Relaxed crystal structures

LiThCu2P2 (P-3m1), relaxed in r2SCAN:
{"group": "P-3m1", "cell": {"a": 3.986, "c": 7.016}, "sites": [["Li", "1a", 0, 0, 0], ["Th", "1b", 0, 0, 0.5], ["Cu", "2d", "1/3", "2/3", 0.192], ["P", "2d", "1/3", "2/3", 0.7724]]}

Li4Cu4P3 (P-3m1), relaxed in r2SCAN:
{"group": "P-3m1", "cell": {"a": 3.977, "c": 10.315}, "sites": [["Li", "2d", "1/3", "2/3", 0.932], ["Li", "2d", "1/3", "2/3", 0.6795], ["Cu", "2c", 0, 0, 0.1944], ["Cu", "2d", "1/3", "2/3", 0.4298], ["P", "2d", "1/3", "2/3", 0.187], ["P", "1b", 0, 0, 0.5]]}

Li2Y2Cu2P3 (P-3m1), relaxed in r2SCAN:
{"group": "P-3m1", "cell": {"a": 3.973, "c": 10.88}, "sites": [["Li", "2d", "1/3", "2/3", 0.9453], ["Y", "2d", "1/3", "2/3", 0.6458], ["Cu", "2c", 0, 0, 0.1612], ["P", "2d", "1/3", "2/3", 0.1794], ["P", "1b", 0, 0, 0.5]]}

Li2Lu2Cu2P3 (P-3m1), relaxed in r2SCAN:
{"group": "P-3m1", "cell": {"a": 3.928, "c": 10.651}, "sites": [["Li", "2d", "1/3", "2/3", 0.9446], ["Lu", "2d", "1/3", "2/3", 0.6431], ["Cu", "2c", 0, 0, 0.1663], ["P", "2d", "1/3", "2/3", 0.1849], ["P", "1b", 0, 0, 0.5]]}

Li2Lu2Cu2P3 (R-3m), relaxed in r2SCAN:
{"group": "R-3m", "cell": {"a": 3.913, "c": 33.52}, "sites": [["Li", "6c", 0, 0, 0.1917], ["Lu", "6c", 0, 0, 0.2882], ["Cu", "6c", 0, 0, 0.1038], ["P", "6c", 0, 0, 0.4351], ["P", "3a", 0, 0, 0]]}

Li2Lu2Cu2P3 (P-3m1), relaxed in r2SCAN:
{"group": "P-3m1", "cell": {"a": 4.012, "c": 10.019}, "sites": [["Cu", "2d", "1/3", "2/3", 0.9485], ["Lu", "2d", "1/3", "2/3", 0.6472], ["Li", "2c", 0, 0, 0.1393], ["P", "2d", "1/3", "2/3", 0.1799], ["P", "1b", 0, 0, 0.5]]}
